Relaxed surfaces of SiPtLi2 (F-43m)

Miller indices refer to the conventional cell with roughly a = 5.9 Å. A slab's termination, or an adsorbate's site, needn't be the most stable one. Unless it was free, the lattice is the bulk crystal's, which may come from another functional.

A (111) slab (10 Li, 5 Pt and 5 Si atoms), relaxed in r2SCAN with the first 10 atoms held:
20
Lattice="4.151 0 0 -2.0755 3.5949 0 0 0 30.319" pbc="T T F"
Pt 0 0 11.347
Si 0 2.397 12.194
Li 2.075 1.198 13.041
Li 0 0 13.889
Pt 0 2.397 14.736
Si 2.075 1.198 15.583
Li 0 0 16.43
Li 0 2.397 17.278
Pt 2.075 1.198 18.125
Si 0 0 18.972
Li 0 2.397 7
Pt 2.075 1.198 8.207
Si 0 0 8.639
Li 0 2.397 9.633
Li 2.075 1.198 10.612
Li 0 2.397 19.679
Li 2.075 1.198 20.645
Pt 0 0 21.652
Si 0 2.397 22.123
Li 2.075 1.198 23.236

A (331) slab (16 Li, 8 Pt and 8 Si atoms), relaxed in r2SCAN with the first 12 atoms held:
32
Lattice="4.151 0 0 2.0755 9.0468 0 0 0 24.6573" pbc="T T F"
Si 4.151 6.666 10.477
Li 2.075 5.238 10.814
Li 4.151 3.809 11.15
Pt 2.075 2.381 11.487
Si 4.151 0.952 11.824
Li 4.151 8.571 12.16
Li 2.075 7.142 12.497
Pt 4.151 5.714 12.834
Si 2.075 4.285 13.17
Li 4.151 2.857 13.507
Li 2.075 1.428 13.844
Pt 0 0 14.18
Li 4.152 2.922 6.983
Pt 2.078 1.316 7.701
Si 4.154 0.136 7.858
Li 4.152 7.649 8.05
Li 2.076 6.015 8.157
Si 2.077 3.421 8.902
Pt 4.151 4.747 8.991
Li 4.152 2.008 9.498
Li 2.074 0.441 9.924
Pt 2.074 8.023 10.055
Si 4.152 7.664 14.524
Li 2.076 6.249 14.731
Li 4.151 4.616 15.087
Si 4.151 1.923 15.71
Pt 2.075 3.241 15.7
Li 2.075 0.558 16.294
Pt 4.15 6.452 16.623
Li 2.075 8.003 16.747
Si 2.074 5.33 17.014
Li 4.15 3.757 17.615

A (110) slab (14 Li, 7 Pt and 7 Si atoms), relaxed in r2SCAN:
28
Lattice="4.151 0 0 0 5.8704 0 0 0 26.6729" pbc="T T F"
Li 0 2.782 6.787
Li 2.075 4.508 7.02
Si 0 0.154 7.205
Pt 2.075 1.337 7.381
Pt 0 4.373 9.01
Si 2.075 2.974 9.154
Li 0 1.54 9.259
Li 2.075 5.798 9.347
Li 0 2.991 11.214
Pt 2.075 1.479 11.295
Li 2.075 4.368 11.298
Si 0 5.837 11.259
Li 0 1.492 13.336
Si 2.075 2.966 13.336
Pt 0 4.399 13.336
Li 2.075 5.856 13.336
Pt 2.075 1.479 15.378
Li 2.075 4.368 15.375
Si 0 5.837 15.413
Li 0 2.991 15.459
Li 2.075 5.798 17.325
Li 0 1.54 17.414
Si 2.075 2.974 17.519
Pt 0 4.373 17.663
Pt 2.075 1.337 19.292
Si 0 0.154 19.468
Li 2.075 4.508 19.653
Li 0 2.782 19.886
